Relaxed crystal structures

Hf2RhIr (Fm-3m), relaxed in r2SCAN:
{"group": "Fm-3m", "cell": {"a": 6.509}, "sites": [["Hf", "8c", 0.25, 0.25, 0.25], ["Rh", "4a", 0, 0, 0], ["Ir", "4b", 0.5, 0.5, 0.5]]}

Hf2RhIr (Cmcm), relaxed in r2SCAN:
{"group": "Cmcm", "cell": {"a": 3.339, "b": 19.667, "c": 4.312}, "sites": [["Hf", "4c", 0, 0.0611, 0.25], ["Hf", "4c", 0, 0.8044, 0.25], ["Rh", "4c", 0, 0.4443, 0.25], ["Ir", "4c", 0, 0.6676, 0.25]]}

Hf2RhIr (Cmcm), relaxed in LDA:
{"group": "Cmcm", "cell": {"a": 3.316, "b": 19.372, "c": 4.251}, "sites": [["Hf", "4c", 0, 0.0609, 0.25], ["Hf", "4c", 0, 0.8047, 0.25], ["Rh", "4c", 0, 0.4442, 0.25], ["Ir", "4c", 0, 0.6676, 0.25]]}

Ta7Rh6B8 (P6/m), relaxed in r2SCAN:
{"group": "P6/m", "cell": {"a": 9.298, "c": 3.28}, "sites": [["Ta", "1a", 0, 0, 0], ["Ta", "6j", 0.2774, 0.9163, 0], ["Rh", "6k", 0.5164, 0.1539, 0.5], ["B", "6k", 0.2232, 0.068, 0.5], ["B", "2c", "1/3", "2/3", 0]]}

W2RhIr (Pmm2), relaxed in r2SCAN:
{"group": "Pmm2", "cell": {"a": 2.755, "b": 4.444, "c": 4.815}, "sites": [["W", "1a", 0, 0, 0], ["W", "1b", 0, 0.5, 0.346], ["Rh", "1c", 0.5, 0, 0.4949], ["Ir", "1d", 0.5, 0.5, 0.847]]}

Hf2RhPt (Cmcm), relaxed in r2SCAN:
{"group": "Cmcm", "cell": {"a": 3.489, "b": 19.538, "c": 4.238}, "sites": [["Hf", "4c", 0, 0.0597, 0.25], ["Hf", "4c", 0, 0.806, 0.25], ["Rh", "4c", 0, 0.4434, 0.25], ["Pt", "4c", 0, 0.6672, 0.25]]}

HfRhIr2 (P4/mmm), relaxed in r2SCAN:
{"group": "P4/mmm", "cell": {"a": 3.921, "c": 3.947}, "sites": [["Hf", "1a", 0, 0, 0], ["Rh", "1c", 0.5, 0.5, 0], ["Ir", "2e", 0, 0.5, 0.5]]}

Hf2OsRh (P4/mmm), relaxed in r2SCAN:
{"group": "P4/mmm", "cell": {"a": 3.251, "c": 6.453}, "sites": [["Hf", "2g", 0, 0, 0.2501], ["Os", "1c", 0.5, 0.5, 0], ["Rh", "1d", 0.5, 0.5, 0.5]]}

Hf3ReRh2 (P4/mmm), relaxed in r2SCAN:
{"group": "P4/mmm", "cell": {"a": 3.281, "c": 9.589}, "sites": [["Hf", "2g", 0, 0, 0.1637], ["Hf", "1b", 0, 0, 0.5], ["Re", "1c", 0.5, 0.5, 0], ["Rh", "2h", 0.5, 0.5, 0.3397]]}

Ta2ReRh (Fm-3m), relaxed in LDA:
{"group": "Fm-3m", "cell": {"a": 6.285}, "sites": [["Ta", "8c", 0.25, 0.25, 0.25], ["Rh", "4a", 0, 0, 0], ["Re", "4b", 0.5, 0.5, 0.5]]}

Hf4ReRh2Ir (P4/mmm), relaxed in r2SCAN:
{"group": "P4/mmm", "cell": {"a": 3.299, "c": 12.666}, "sites": [["Hf", "2g", 0, 0, 0.1233], ["Hf", "2g", 0, 0, 0.3751], ["Re", "1c", 0.5, 0.5, 0], ["Rh", "2h", 0.5, 0.5, 0.2558], ["Ir", "1d", 0.5, 0.5, 0.5]]}

Lu2RhIr (Fm-3m), relaxed in LDA:
{"group": "Fm-3m", "cell": {"a": 6.553}, "sites": [["Lu", "8c", 0.25, 0.25, 0.25], ["Rh", "4a", 0, 0, 0], ["Ir", "4b", 0.5, 0.5, 0.5]]}

LuHfRhIr (F-43m), relaxed in LDA:
{"group": "F-43m", "cell": {"a": 6.484}, "sites": [["Lu", "4c", 0.25, 0.25, 0.25], ["Hf", "4d", 0.75, 0.75, 0.75], ["Rh", "4a", 0, 0, 0], ["Ir", "4b", 0.5, 0.5, 0.5]]}

Hf4ReOsRh2 (P4/mmm), relaxed in r2SCAN:
{"group": "P4/mmm", "cell": {"a": 4.588, "c": 6.502}, "sites": [["Hf", "4i", 0, 0.5, 0.2503], ["Re", "1a", 0, 0, 0], ["Os", "1d", 0.5, 0.5, 0.5], ["Rh", "1b", 0, 0, 0.5], ["Rh", "1c", 0.5, 0.5, 0]]}
